Relaxed point defects in CuGeSiP3 (Cm)

Each is one defect in a periodic cell, named by the atoms that it adds and removes. Nearby atoms may have rearranged, and its site needn't be the most stable one. Unless it was free, the lattice is the bulk crystal's, which may come from another functional.

One interstitial Ge atom (Cu9Ge10P27Si9, charge +2), loosely relaxed in r2SCAN:
55
Lattice="-10.0797 0 -4.8083 0 11.1915 0 8.4596 5.5957 -4.8047" pbc="T T T"
P -2.153 14.843 -8.453
P -2.239 7.226 -8.296
Ge -1.094 9.196 -8.291
P -2.248 11.3 -8.267
Ge 1.854 9.324 -7.946
P -5.041 5.584 -6.752
P 1.182 7.423 -6.697
P -5.056 9.322 -6.699
P 1.186 11.211 -6.702
P -5.062 13.081 -6.703
P 1.143 14.904 -6.731
Si -1.105 14.862 -6.502
Si -1.073 7.375 -6.373
Si -1.044 11.167 -6.359
P -7.737 3.759 -5.251
P -1.722 5.504 -5.282
P -7.851 7.432 -5.257
P 4.479 7.432 -5.29
P 4.472 11.16 -5.29
P 4.485 14.883 -5.282
P -1.692 9.281 -5.198
P -7.866 11.173 -5.238
P -1.688 13.045 -5.233
Cu -3.907 1.875 -4.795
Cu 2.271 3.74 -4.804
Cu -3.928 5.615 -4.813
Cu 2.279 7.478 -4.762
Cu -3.915 9.343 -4.782
Cu 2.27 11.206 -4.753
Cu 8.448 16.728 -4.808
P 1.746 5.584 -3.656
P -4.37 3.737 -3.641
P -4.418 7.456 -3.65
P 1.76 9.323 -3.607
P -4.425 11.196 -3.638
P 1.757 13.071 -3.629
Ge -0.533 5.575 -3.3
Ge -6.667 7.463 -3.222
Ge 5.56 7.461 -3.228
Ge -0.496 9.325 -3.186
Ge -6.677 11.173 -3.208
Ge 5.515 11.194 -3.211
Ge -0.493 13.044 -3.214
Ge 5.645 14.907 -3.25
P -1.158 3.735 -1.98
P -1.152 7.422 -1.966
P -1.149 11.194 -1.921
Si -3.393 3.708 -1.678
Si 2.806 5.624 -1.731
Si -3.401 7.436 -1.7
Si 2.771 9.319 -1.656
Si -3.401 11.158 -1.692
Si 2.761 13.02 -1.684
Cu 0.238 4.899 -0.659
Cu -0.009 7.399 -0.033

One interstitial Ge atom (Cu9Ge10P27Si9, charge +1, atomic moments summing to 0.4 μB), loosely relaxed in r2SCAN:
55
Lattice="-10.0797 0 -4.8083 0 11.1915 0 8.4596 5.5957 -4.8047" pbc="T T T"
P -2.149 14.835 -8.449
P -2.239 7.217 -8.284
Ge -1.116 9.174 -8.269
P -2.244 11.303 -8.279
P -5.038 5.603 -6.744
P 1.163 7.427 -6.7
P -5.053 9.342 -6.702
P 1.185 11.203 -6.707
P -5.07 13.092 -6.701
P 1.149 14.902 -6.743
Si -1.1 14.854 -6.495
Si -1.092 7.367 -6.352
Si -1.05 11.128 -6.379
P -7.766 3.784 -5.273
P -1.697 5.485 -5.265
P -7.842 7.423 -5.286
P 4.48 7.444 -5.269
P 4.47 11.163 -5.287
P 4.494 14.889 -5.281
P -1.691 9.276 -5.22
P -7.87 11.174 -5.243
P -1.676 13.032 -5.248
Cu -3.901 1.876 -4.798
Cu 2.274 3.74 -4.81
Cu -3.909 5.605 -4.808
Cu 2.273 7.489 -4.769
Cu -3.913 9.345 -4.78
Cu 2.267 11.217 -4.756
Cu 8.447 16.721 -4.806
P 1.761 5.589 -3.663
P -4.417 7.452 -3.652
P -4.382 3.733 -3.637
P 1.745 9.332 -3.61
P -4.422 11.199 -3.63
P 1.75 13.075 -3.62
Ge -0.508 5.574 -3.272
Ge -6.632 3.725 -3.169
Ge -6.675 7.454 -3.237
Ge 5.584 7.471 -3.207
Ge -0.519 9.323 -3.198
Ge -6.681 11.182 -3.21
Ge 5.524 11.205 -3.209
Ge -0.505 13.049 -3.212
Ge 5.647 14.921 -3.238
P -1.164 3.739 -1.97
P -1.146 7.426 -1.96
P -1.148 11.194 -1.922
Si -3.398 3.705 -1.678
Si 2.824 5.592 -1.736
Si -3.397 7.434 -1.701
Si 2.775 9.318 -1.666
Si -3.399 11.175 -1.682
Si 2.753 13.041 -1.673
Cu 0.238 4.88 -0.644
Cu 0.01 7.401 -0.042

P in place of one Cu atom (Cu8Ge9P28Si9, charge +2), loosely relaxed in r2SCAN:
54
Lattice="-10.0797 0 -4.8083 0 11.1915 0 8.4596 5.5957 -4.8047" pbc="T T T"
P -1.762 5.516 -9.39
P -2.125 11.172 -8.454
P -2.235 7.47 -8.449
P -2.307 14.843 -8.415
P 1.189 7.477 -6.788
P 1.185 11.213 -6.768
P 1.162 14.958 -6.812
P -5.071 5.608 -6.73
P -4.983 9.337 -6.74
P -5.012 13.047 -6.724
Si -1.04 7.427 -6.471
Si -1.057 11.189 -6.517
Si -1.07 14.931 -6.487
P -7.612 11.232 -5.391
P -7.858 3.701 -5.299
P -1.688 5.584 -5.275
P 4.465 7.446 -5.303
P -7.859 7.485 -5.292
P -1.653 9.335 -5.273
P 4.51 11.161 -5.292
P -1.652 13.035 -5.289
P 4.449 14.87 -5.296
Cu -3.856 1.902 -4.802
Cu 2.225 3.761 -4.847
Cu -3.912 5.628 -4.824
Cu 2.254 7.481 -4.824
Cu -3.862 9.351 -4.807
Cu 2.293 11.214 -4.825
P -4.407 3.748 -3.672
P 1.768 5.601 -3.658
P -4.406 7.478 -3.665
P 1.816 9.337 -3.657
P -4.331 11.208 -3.651
P 1.795 13.063 -3.674
Ge -6.671 3.76 -3.277
Ge -6.67 7.476 -3.272
Ge -6.603 11.227 -3.288
Ge 5.669 11.198 -3.252
Ge -0.427 1.916 -3.214
Ge 5.523 3.722 -3.222
Ge -0.485 5.591 -3.248
Ge 5.555 7.459 -3.247
Ge -0.423 9.265 -3.211
P -1.139 3.739 -1.951
P -1.131 7.435 -1.946
P -1.149 11.172 -1.835
Si -3.395 3.716 -1.722
Si 2.756 5.597 -1.688
Si -3.392 7.43 -1.716
Si 2.868 9.324 -1.726
Si 2.869 13.072 -1.743
Si -3.428 11.156 -1.638
Cu -0.008 3.705 -0.021
Cu -0.007 7.481 -0.004

P in place of one Cu atom (Cu8Ge9P28Si9, charge +1, atomic moments summing to 0.5 μB), loosely relaxed in r2SCAN:
54
Lattice="-10.0797 0 -4.8083 0 11.1915 0 8.4596 5.5957 -4.8047" pbc="T T T"
P -1.194 5.508 -8.633
P -2.148 11.159 -8.47
P -2.145 7.47 -8.414
P -2.229 14.819 -8.363
P -5.056 5.602 -6.759
P 1.186 7.485 -6.769
P -5.029 9.329 -6.782
P 1.152 11.208 -6.777
P -5.042 13.055 -6.775
P 1.182 14.929 -6.77
Si -1.097 11.196 -6.517
Si -1.057 14.952 -6.461
Si -1.049 7.454 -6.443
P 4.475 7.424 -5.354
P -7.846 3.704 -5.307
P -1.689 5.599 -5.253
P -7.863 7.458 -5.3
P -1.672 9.343 -5.295
P -7.75 11.213 -5.305
P 4.484 11.165 -5.319
P -1.66 13.047 -5.293
P 4.473 14.907 -5.347
Cu -3.896 9.341 -4.859
Cu -3.885 13.09 -4.86
Cu 2.267 3.757 -4.82
Cu -3.918 5.624 -4.834
Cu 2.272 7.487 -4.817
Cu 2.266 11.22 -4.837
P -4.415 3.737 -3.692
P 1.753 5.606 -3.662
P -4.421 7.478 -3.684
P 1.755 9.342 -3.675
P -4.369 11.206 -3.71
P 1.753 13.063 -3.674
Ge -6.673 3.755 -3.271
Ge 5.582 7.435 -3.303
Ge -6.68 7.47 -3.268
Ge 5.646 11.195 -3.281
Ge -0.507 13.045 -3.254
Ge 5.554 14.928 -3.278
Ge -0.503 5.601 -3.231
Ge -0.506 9.347 -3.247
Ge -6.611 11.207 -3.235
P -1.145 3.722 -1.971
P -1.149 7.476 -1.967
P -1.12 11.207 -1.934
Si -3.364 11.167 -1.758
Si 2.812 13.06 -1.752
Si -3.396 3.716 -1.741
Si 2.767 5.588 -1.711
Si -3.399 7.439 -1.734
Si 2.792 9.308 -1.744
Cu 0.002 3.711 -0.045
Cu -0.02 7.47 -0.024

Cu in place of one P atom (Cu10Ge9P26Si9, charge -2), loosely relaxed in r2SCAN:
54
Lattice="-10.0797 0 -4.8083 0 11.1915 0 8.4596 5.5957 -4.8047" pbc="T T T"
P -2.118 7.518 -8.515
P -2.086 14.854 -8.504
P -2.066 11.189 -8.439
Ge 1.716 5.619 -8
Ge -4.339 11.185 -8.047
P -4.979 5.592 -6.784
P -5.013 9.322 -6.764
P 1.218 11.207 -6.768
P -5.003 13.053 -6.771
P 1.046 7.486 -6.73
P 1.084 14.932 -6.736
Si -1.202 3.746 -6.465
Si -1.268 7.439 -6.467
Si -1.04 11.183 -6.478
Cu -1.67 5.584 -5.357
P -7.801 3.713 -5.304
P -7.81 7.423 -5.298
P 4.478 7.43 -5.278
P -1.665 9.364 -5.314
P -7.856 11.164 -5.285
P 4.554 11.16 -5.272
P -1.642 12.993 -5.321
P 4.498 14.894 -5.271
Cu -10.015 3.78 -4.834
Cu 2.268 3.767 -4.817
Cu 8.442 5.606 -4.802
Cu -10.02 7.437 -4.834
Cu 2.251 7.487 -4.828
Cu -3.891 9.404 -4.821
Cu 2.318 11.219 -4.803
Cu -3.873 13.027 -4.833
Cu -4.188 5.616 -4.715
P -4.318 3.687 -3.645
P 1.722 5.613 -3.637
P -4.365 7.523 -3.625
P 1.754 9.34 -3.641
P -4.47 11.206 -3.615
P 1.765 13.067 -3.639
Ge -0.629 5.587 -3.37
Ge -6.634 3.724 -3.259
Ge 5.722 7.467 -3.282
Ge -0.53 9.304 -3.251
Ge 5.748 14.912 -3.28
Ge -6.656 7.514 -3.24
Ge -0.522 13.069 -3.249
P -1.133 11.186 -1.95
P -1.085 3.734 -1.915
P -1.077 7.44 -1.921
Si 2.825 5.574 -1.751
Si -3.308 3.692 -1.67
Si -3.313 7.453 -1.679
Si 2.806 9.309 -1.707
Si -3.388 11.168 -1.698
Si 2.817 13.03 -1.708

Cu in place of one P atom (Cu10Ge9P26Si9, charge -4), loosely relaxed in r2SCAN:
54
Lattice="-10.0797 0 -4.8083 0 11.1915 0 8.4596 5.5957 -4.8047" pbc="T T T"
Cu -1.594 5.603 -8.929
P -2.248 7.6 -8.407
P -2.167 11.198 -8.412
P -2.213 14.791 -8.346
Ge -4.445 11.2 -8.006
Ge -4.485 14.857 -7.975
P 1.127 7.352 -6.909
P -5.085 5.615 -6.754
P 1.137 11.168 -6.776
P 1.153 14.981 -6.836
Si -1.101 7.454 -6.55
P -5.125 9.412 -6.626
P -5.119 13.003 -6.618
Si -1.119 11.161 -6.463
Si -1.065 14.877 -6.485
P -8.485 11.169 -5.673
P -7.881 3.689 -5.333
P -1.685 5.579 -5.337
P 4.524 7.375 -5.329
P -7.879 7.451 -5.328
P -1.627 9.289 -5.25
P 4.53 11.143 -5.295
P 4.587 14.928 -5.274
P -1.598 13.036 -5.233
Cu 2.276 7.382 -4.973
Cu 2.347 3.846 -4.937
Cu -3.826 1.879 -4.752
Cu -3.925 5.654 -4.82
Cu -3.872 9.428 -4.753
Cu 2.294 11.196 -4.824
P 1.793 9.205 -3.807
P 1.845 13.174 -3.806
P 1.719 5.604 -3.675
P -4.429 3.757 -3.64
P -4.431 7.502 -3.621
Ge -6.514 11.123 -3.568
P -4.067 11.246 -3.371
Ge -6.714 3.685 -3.273
Ge -0.561 5.629 -3.268
Ge -6.716 7.478 -3.254
Ge 5.554 7.559 -3.215
Ge -0.455 9.517 -3.201
Ge -0.397 12.942 -3.208
P -1.117 3.724 -2.056
P -1.123 7.491 -2.029
Si 2.649 9.37 -1.805
Si 2.657 12.98 -1.795
Si -3.35 3.667 -1.709
Si 2.74 5.579 -1.729
Si -3.346 7.453 -1.686
Cu -0.576 11.246 -1.689
Si -2.825 11.172 -1.519
Cu -0.039 3.803 -0.07
Cu -0.034 7.448 -0.047

Cu in place of one P atom (Cu10Ge9P26Si9, charge -1, atomic moments summing to 0.6 μB), loosely relaxed in r2SCAN:
54
Lattice="-10.0797 0 -4.8083 0 11.1915 0 8.4596 5.5957 -4.8047" pbc="T T T"
P -2.115 7.5 -8.489
P -2.092 14.837 -8.498
P -2.088 11.172 -8.427
Ge 1.728 5.614 -8.006
Ge -4.371 11.189 -8.045
P -4.981 5.597 -6.791
P 1.221 11.214 -6.768
P -5.007 13.062 -6.767
P 1.082 7.488 -6.734
P -5.016 9.329 -6.75
P 1.096 14.93 -6.741
Si -1.185 3.751 -6.476
Si -1.209 7.476 -6.462
Si -1.034 11.196 -6.478
Cu -1.673 5.6 -5.365
P -7.791 3.707 -5.299
P -7.8 7.422 -5.295
P 4.48 7.43 -5.282
P -1.666 9.368 -5.303
P -7.851 11.166 -5.283
P 4.545 11.156 -5.278
P -1.652 13.01 -5.323
P 4.489 14.896 -5.277
Cu -10.018 3.782 -4.839
Cu 2.264 3.766 -4.816
Cu 8.443 5.601 -4.802
Cu -10.012 7.416 -4.833
Cu 2.26 7.482 -4.82
Cu -3.888 9.404 -4.815
Cu 2.313 11.216 -4.805
Cu -3.877 13.024 -4.834
Cu -4.194 5.615 -4.72
P -4.328 3.684 -3.654
P 1.712 5.609 -3.639
P -4.354 7.522 -3.629
P 1.757 9.337 -3.644
P -4.459 11.207 -3.616
P 1.758 13.064 -3.649
Ge -0.628 5.596 -3.359
Ge -6.633 3.733 -3.254
Ge 5.702 7.484 -3.278
Ge -0.523 13.064 -3.255
Ge 5.729 14.915 -3.285
Ge -6.647 7.513 -3.243
Ge -0.52 9.295 -3.242
P -1.13 11.179 -1.956
P -1.094 3.72 -1.923
P -1.086 7.431 -1.915
Si 2.818 5.578 -1.753
Si -3.321 3.689 -1.675
Si -3.321 7.451 -1.675
Si 2.801 9.311 -1.708
Si -3.382 11.166 -1.697
Si 2.81 13.028 -1.719

Cu in place of one P atom (Cu10Ge9P26Si9, charge -3, atomic moments summing to 0.6 μB), loosely relaxed in r2SCAN:
54
Lattice="-10.0797 0 -4.8083 0 11.1915 0 8.4596 5.5957 -4.8047" pbc="T T T"
Cu -1.564 5.618 -8.942
P -2.24 7.602 -8.399
P -2.17 11.205 -8.413
P -2.198 14.805 -8.365
Ge -4.48 14.866 -7.977
P 1.13 7.345 -6.908
P 1.133 11.164 -6.78
P 1.15 14.97 -6.836
P -5.077 5.616 -6.746
P -5.112 9.41 -6.633
P -5.111 13.012 -6.628
Si -1.094 7.459 -6.542
Si -1.122 11.16 -6.465
Si -1.065 14.884 -6.486
P -8.442 11.186 -5.673
P -7.888 3.711 -5.32
P -1.684 5.581 -5.331
P 4.531 7.38 -5.319
P -7.878 7.464 -5.322
P -1.634 9.288 -5.254
P 4.531 11.146 -5.293
P 4.583 14.914 -5.276
P -1.624 13.031 -5.235
Cu 2.28 7.365 -4.973
Cu 2.341 15.016 -4.927
Cu -3.845 1.875 -4.754
Cu -3.921 5.647 -4.817
Cu -3.873 9.414 -4.756
Cu 2.293 11.186 -4.83
P 1.799 9.187 -3.81
P 1.804 13.141 -3.799
P 1.73 5.583 -3.672
P -4.433 3.753 -3.646
P -4.432 7.495 -3.628
Ge -6.51 11.119 -3.561
P -4.078 11.236 -3.394
Ge -6.711 3.684 -3.267
Ge -0.551 5.636 -3.274
Ge -6.713 7.473 -3.254
Ge 5.563 7.553 -3.208
Ge -0.452 9.502 -3.22
Ge 5.635 11.204 -3.201
Ge -0.449 12.98 -3.198
P -1.124 3.74 -2.031
P -1.112 7.494 -2.021
Si 2.67 9.367 -1.808
Si 2.661 13.01 -1.784
Si -3.365 3.675 -1.711
Si 2.751 5.591 -1.716
Si -3.347 7.448 -1.697
Cu -0.588 11.228 -1.688
Si -2.854 11.194 -1.543
Cu -0.042 3.805 -0.056
Cu -0.031 7.449 -0.043

Cu in place of one Si atom (Cu10Ge9P27Si8, charge -3), loosely relaxed in r2SCAN:
54
Lattice="-10.0797 0 -4.8083 0 11.1915 0 8.4596 5.5957 -4.8047" pbc="T T T"
P -2.165 7.469 -8.453
P -2.164 14.938 -8.452
P -2.136 11.202 -8.423
Ge -4.417 11.19 -8.018
P -5.035 5.608 -6.811
P 1.143 7.436 -6.775
P 1.147 14.935 -6.766
P -4.994 9.321 -6.706
P 1.155 11.187 -6.739
P -5.01 13.072 -6.726
Si -1.112 7.466 -6.52
Si -1.106 11.173 -6.473
Si -1.109 14.896 -6.523
P -7.837 3.698 -5.284
P -1.678 5.577 -5.295
P -7.833 7.434 -5.283
P 4.496 7.413 -5.348
P -7.861 11.163 -5.279
P 4.537 11.162 -5.283
P -1.661 13.041 -5.255
P 4.497 14.928 -5.342
P -1.659 9.306 -5.24
Cu -10.065 0.029 -4.81
Cu -3.911 1.886 -4.797
Cu -3.92 5.626 -4.845
Cu -10.072 7.486 -4.807
Cu 2.277 7.478 -4.838
Cu -3.891 9.365 -4.773
Cu 2.3 11.204 -4.801
Cu 2.279 14.929 -4.822
P 1.756 5.596 -3.655
P -4.393 3.749 -3.626
P -4.393 7.464 -3.621
P 1.798 9.303 -3.642
P -4.382 11.207 -3.615
P 1.795 13.071 -3.637
Ge 5.602 7.51 -3.336
Ge -6.586 11.187 -3.313
Ge 5.606 14.9 -3.331
Ge -6.663 3.718 -3.234
Ge -0.513 5.617 -3.24
Ge -6.661 7.467 -3.23
Ge -0.461 9.42 -3.182
Ge -0.463 13.002 -3.202
P -1.126 3.73 -1.959
P -1.129 7.496 -1.945
P -1.146 11.215 -1.921
Si 2.805 5.575 -1.716
Si 2.828 9.325 -1.7
Cu -3.341 11.174 -1.66
Si 2.823 13.017 -1.696
Si -3.389 3.677 -1.644
Si -3.392 7.485 -1.637
Cu 0.003 3.76 -0.005

Cu in place of one Si atom (Cu10Ge9P27Si8, charge -2, atomic moments summing to 0.7 μB), loosely relaxed in r2SCAN:
54
Lattice="-10.0797 0 -4.8083 0 11.1915 0 8.4596 5.5957 -4.8047" pbc="T T T"
P -2.161 7.467 -8.461
P -2.153 14.934 -8.453
P -2.131 11.199 -8.433
P -5.037 5.597 -6.8
P 1.144 7.45 -6.76
P 1.16 14.948 -6.764
P -5.001 9.32 -6.73
P 1.161 11.203 -6.741
P -5.016 13.055 -6.734
Si -1.115 7.463 -6.525
Si -1.101 11.171 -6.486
Si -1.103 14.902 -6.522
P -7.84 3.705 -5.286
P -1.67 5.573 -5.29
P -7.841 7.438 -5.288
P 4.493 7.421 -5.33
P -7.868 11.17 -5.288
P 4.526 11.171 -5.289
P -1.642 13.032 -5.254
P 4.502 14.928 -5.327
P -1.652 9.304 -5.248
Cu -10.066 0.025 -4.809
Cu -3.895 1.874 -4.806
Cu -3.916 5.612 -4.835
Cu -10.073 7.484 -4.807
Cu 2.275 7.481 -4.826
Cu -3.894 9.362 -4.795
Cu 2.297 11.203 -4.799
Cu 2.284 14.927 -4.818
P 1.756 5.595 -3.658
P -4.405 3.721 -3.622
P -4.393 7.461 -3.626
P 1.791 9.308 -3.647
P -4.383 11.177 -3.591
P 1.788 13.067 -3.647
Ge 5.615 7.496 -3.326
Ge -6.615 11.214 -3.313
Ge 5.628 14.903 -3.315
Ge -6.683 3.731 -3.233
Ge -0.514 5.616 -3.236
Ge -6.671 7.481 -3.242
Ge -0.467 9.419 -3.187
Ge 5.672 11.19 -3.226
Ge -0.473 13.011 -3.192
P -1.127 3.734 -1.951
P -1.119 7.497 -1.946
P -1.145 11.21 -1.912
Si 2.802 5.577 -1.715
Si 2.824 9.323 -1.703
Si 2.815 13.024 -1.697
Si -3.388 3.684 -1.639
Si -3.378 7.487 -1.641
Cu -3.351 11.182 -1.649
Cu 0.005 3.757 -0.006

Cu in place of one Ge atom (Cu10Ge8P27Si9, charge -3), relaxed in r2SCAN:
54
Lattice="-10.0797 0 -4.8083 0 11.1915 0 8.4596 5.5957 -4.8047" pbc="T T T"
P -2.126 7.462 -8.43
P -2.131 11.196 -8.441
P -2.129 14.937 -8.426
Ge 1.745 9.267 -7.989
Ge 1.739 13.129 -7.983
P -5.033 5.614 -6.764
P 1.173 7.371 -6.806
P 1.156 11.185 -6.764
P 1.16 15.005 -6.781
P -5.042 9.351 -6.723
P -5.033 13.069 -6.737
Si -1.027 7.462 -6.505
Si -1.088 11.157 -6.494
Si -1.032 14.872 -6.501
P -7.832 3.699 -5.275
P -1.661 5.566 -5.3
P 4.527 7.4 -5.317
P -7.838 7.469 -5.269
P -1.687 9.293 -5.287
P 4.524 11.152 -5.289
P -1.67 13.017 -5.286
P 4.521 14.907 -5.315
P -7.796 11.184 -5.197
Cu -10.059 0.027 -4.815
Cu -3.883 1.883 -4.798
Cu -3.902 5.637 -4.813
Cu 2.294 7.468 -4.846
Cu -3.901 9.387 -4.786
Cu 2.283 11.202 -4.808
Cu 2.292 14.934 -4.829
P 1.796 9.293 -3.656
P -4.437 3.748 -3.64
P 1.791 5.594 -3.649
P -4.442 7.486 -3.636
P -4.515 11.224 -3.631
P 1.797 13.071 -3.642
Ge -0.485 5.594 -3.267
Ge 5.675 7.497 -3.255
Ge -0.471 9.343 -3.264
Ge -0.471 13.031 -3.257
Ge 5.674 14.924 -3.258
Cu -6.738 11.184 -3.219
Ge 5.676 11.199 -3.225
P -1.122 3.721 -1.962
P -1.122 7.463 -1.959
P -1.097 11.189 -1.932
Si -3.37 11.169 -1.838
Si -3.382 3.687 -1.713
Si 2.792 5.592 -1.683
Si -3.382 7.448 -1.709
Si 2.759 9.408 -1.671
Si 2.774 12.969 -1.669
Cu 0.002 3.747 -0.011
Cu -0.002 7.492 -0.005

Cu in place of one Ge atom (Cu10Ge8P27Si9, charge -2, atomic moments summing to 0.7 μB), loosely relaxed in r2SCAN:
54
Lattice="-10.0797 0 -4.8083 0 11.1915 0 8.4596 5.5957 -4.8047" pbc="T T T"
P -2.12 7.461 -8.439
P -2.131 11.197 -8.45
P -2.129 14.933 -8.436
Ge 1.732 9.274 -7.994
Ge 1.739 13.129 -7.996
P -5.037 5.611 -6.759
P 1.172 7.376 -6.797
P 1.159 11.192 -6.761
P -5.05 13.067 -6.754
P 1.17 15.006 -6.779
P -5.04 9.347 -6.735
Si -1.03 7.46 -6.512
Si -1.09 11.158 -6.504
Si -1.043 14.886 -6.51
P -7.837 3.706 -5.277
P -1.656 5.566 -5.295
P 4.523 7.424 -5.3
P -7.841 7.475 -5.275
P -1.676 9.289 -5.293
P 4.517 11.17 -5.287
P -1.675 13.01 -5.28
P 4.512 14.913 -5.307
P -7.797 11.185 -5.198
Cu -10.059 0.024 -4.813
Cu -3.899 5.611 -4.812
Cu 2.291 7.467 -4.838
Cu -3.889 9.371 -4.792
Cu 2.281 11.203 -4.808
Cu -3.899 13.054 -4.807
Cu 2.282 14.93 -4.826
P 1.788 5.594 -3.651
P 1.8 9.297 -3.66
P -4.445 3.717 -3.638
P -4.437 7.466 -3.643
P -4.508 11.173 -3.613
P 1.789 13.069 -3.648
Ge -0.487 5.6 -3.261
Ge -0.47 9.345 -3.267
Ge -0.48 13.039 -3.251
Ge 5.679 14.935 -3.255
Ge 5.687 7.492 -3.249
Cu -6.725 11.197 -3.225
Ge 5.68 11.201 -3.23
P -1.118 3.729 -1.958
P -1.113 7.472 -1.958
P -1.085 11.191 -1.93
Si -3.356 11.174 -1.793
Si -3.377 3.702 -1.708
Si 2.787 5.596 -1.682
Si -3.371 7.455 -1.71
Si 2.762 9.408 -1.673
Si 2.76 12.979 -1.669
Cu 0.002 3.748 -0.011
Cu 0 7.49 -0.006

Si in place of one Cu atom (Cu8Ge9P27Si10, charge +3), loosely relaxed in r2SCAN:
54
Lattice="-10.0797 0 -4.8083 0 11.1915 0 8.4596 5.5957 -4.8047" pbc="T T T"
Si -1.63 5.601 -9.528
P -2.147 11.198 -8.461
P -2.14 14.868 -8.452
P -2.147 7.517 -8.44
Ge 1.806 5.605 -7.957
P 1.169 11.206 -6.761
P -5.022 5.601 -6.733
P 1.187 7.493 -6.726
P -5.022 9.355 -6.744
P -5.027 13.059 -6.749
P 1.187 14.907 -6.726
Si -1.077 11.193 -6.53
Si -1.046 14.926 -6.456
Si -1.043 7.438 -6.447
P -7.854 3.72 -5.266
P -1.67 5.582 -5.263
P -7.848 7.419 -5.275
P 4.485 7.453 -5.306
P -1.69 9.339 -5.293
P -7.83 11.167 -5.253
P 4.496 11.166 -5.306
P -1.689 13.035 -5.298
P 4.487 14.876 -5.307
Cu -3.906 1.891 -4.819
Cu 2.289 3.743 -4.791
Cu -3.891 5.62 -4.816
Cu 2.284 7.479 -4.788
Cu -3.902 9.351 -4.814
Cu 2.285 11.209 -4.833
P -4.406 3.742 -3.673
P -4.404 7.471 -3.672
P 1.787 9.346 -3.664
P -4.405 11.203 -3.668
P 1.784 13.039 -3.666
P 1.782 5.595 -3.648
Ge -0.463 1.935 -3.262
Ge -6.658 7.461 -3.253
Ge 5.584 7.456 -3.256
Ge -0.46 9.257 -3.27
Ge 5.654 11.209 -3.273
Ge 5.595 14.939 -3.26
Ge -6.658 3.754 -3.248
Ge -0.472 5.59 -3.236
P -1.127 7.446 -1.957
P -1.138 11.189 -1.974
P -1.132 3.74 -1.944
Si -3.388 3.727 -1.728
Si 2.796 5.571 -1.697
Si -3.384 7.425 -1.728
Si 2.791 9.238 -1.723
Si -3.435 11.17 -1.67
Si 2.784 13.105 -1.721
Cu 0.002 3.754 -0.022
Cu 0.007 7.467 -0.034

Si in place of one Cu atom (Cu8Ge9P27Si10, charge +1), loosely relaxed in r2SCAN:
54
Lattice="-10.0797 0 -4.8083 0 11.1915 0 8.4596 5.5957 -4.8047" pbc="T T T"
Si -1.542 5.565 -9.298
P -2.177 7.514 -8.414
P -2.154 11.198 -8.439
P -2.184 14.888 -8.442
P -5.035 5.556 -6.784
P 1.178 7.478 -6.769
P 1.157 11.214 -6.766
P 1.184 14.943 -6.785
P -5.044 9.328 -6.734
P -5.072 13.019 -6.701
Si -1.041 7.446 -6.455
Si -1.092 11.209 -6.5
Si -1.036 14.967 -6.522
P -7.856 3.702 -5.292
P -1.669 5.591 -5.286
P -7.857 7.43 -5.301
P 4.486 7.435 -5.312
P -1.684 9.351 -5.275
P -7.829 11.193 -5.329
P 4.499 11.164 -5.293
P -1.66 13.061 -5.287
P 4.466 14.893 -5.32
Cu -3.899 5.607 -4.855
Cu -3.87 1.9 -4.805
Cu 2.26 3.777 -4.827
Cu 2.271 7.486 -4.817
Cu -3.898 9.334 -4.815
Cu 2.275 11.23 -4.827
P -4.41 3.746 -3.669
P 1.757 5.611 -3.653
P -4.413 7.449 -3.682
P 1.778 9.345 -3.669
P -4.33 11.205 -3.671
P 1.792 13.084 -3.671
Ge -6.674 3.757 -3.264
Ge 5.587 7.448 -3.258
Ge -6.673 7.47 -3.272
Ge -6.626 11.21 -3.25
Ge 5.598 14.838 -3.27
Ge -0.5 5.596 -3.243
Ge -0.47 9.303 -3.228
Ge 5.64 11.196 -3.235
Ge -0.447 13.085 -3.247
P -1.13 3.73 -1.948
P -1.143 7.455 -1.948
P -1.079 11.197 -1.852
Si -3.387 3.716 -1.721
Si 2.794 5.565 -1.71
Si -3.402 7.438 -1.725
Si 2.801 9.28 -1.73
Si -3.386 11.153 -1.659
Si 2.817 13.058 -1.729
Cu -0.004 3.748 -0.011
Cu -0.001 7.47 -0.019

Si in place of one Cu atom (Cu8Ge9P27Si10, charge +2, atomic moments summing to 0.4 μB), loosely relaxed in r2SCAN:
54
Lattice="-10.0797 0 -4.8083 0 11.1915 0 8.4596 5.5957 -4.8047" pbc="T T T"
Si -1.618 5.565 -9.437
P -2.156 11.199 -8.461
P -2.159 7.506 -8.432
P -2.166 14.88 -8.447
P -5.023 5.587 -6.76
P 1.164 11.209 -6.761
P 1.184 14.924 -6.751
P 1.186 7.488 -6.749
P -5.041 9.343 -6.736
P -5.049 13.045 -6.723
Si -1.041 7.447 -6.452
Si -1.086 11.199 -6.53
Si -1.048 14.934 -6.48
P -7.855 3.702 -5.286
P -1.672 5.587 -5.276
P -7.849 7.431 -5.292
P 4.487 7.442 -5.307
P -1.682 9.347 -5.279
P -7.84 11.196 -5.298
P 4.504 11.168 -5.297
P -1.675 13.04 -5.291
P 4.484 14.886 -5.301
Cu -3.887 1.892 -4.809
Cu 2.278 3.755 -4.806
Cu -3.897 5.615 -4.832
Cu 2.28 7.48 -4.802
Cu -3.899 9.347 -4.816
Cu 2.285 11.22 -4.831
P -4.407 3.742 -3.67
P -4.407 7.465 -3.675
P 1.784 9.345 -3.67
P -4.384 11.204 -3.667
P 1.792 13.059 -3.664
P 1.783 5.6 -3.647
Ge -0.448 1.927 -3.252
Ge -6.668 3.759 -3.263
Ge -6.667 7.464 -3.263
Ge 5.591 7.458 -3.257
Ge 5.607 14.891 -3.252
Ge -0.474 5.593 -3.246
Ge -0.461 9.267 -3.243
Ge -6.655 11.204 -3.208
Ge 5.643 11.205 -3.246
P -1.132 3.746 -1.945
P -1.135 7.438 -1.948
P -1.116 11.192 -1.926
Si -3.388 3.722 -1.722
Si 2.801 5.566 -1.695
Si -3.393 7.436 -1.723
Si 2.787 9.273 -1.724
Si -3.417 11.159 -1.666
Si 2.819 13.072 -1.723
Cu 0 3.747 -0.017
Cu 0.007 7.472 -0.026
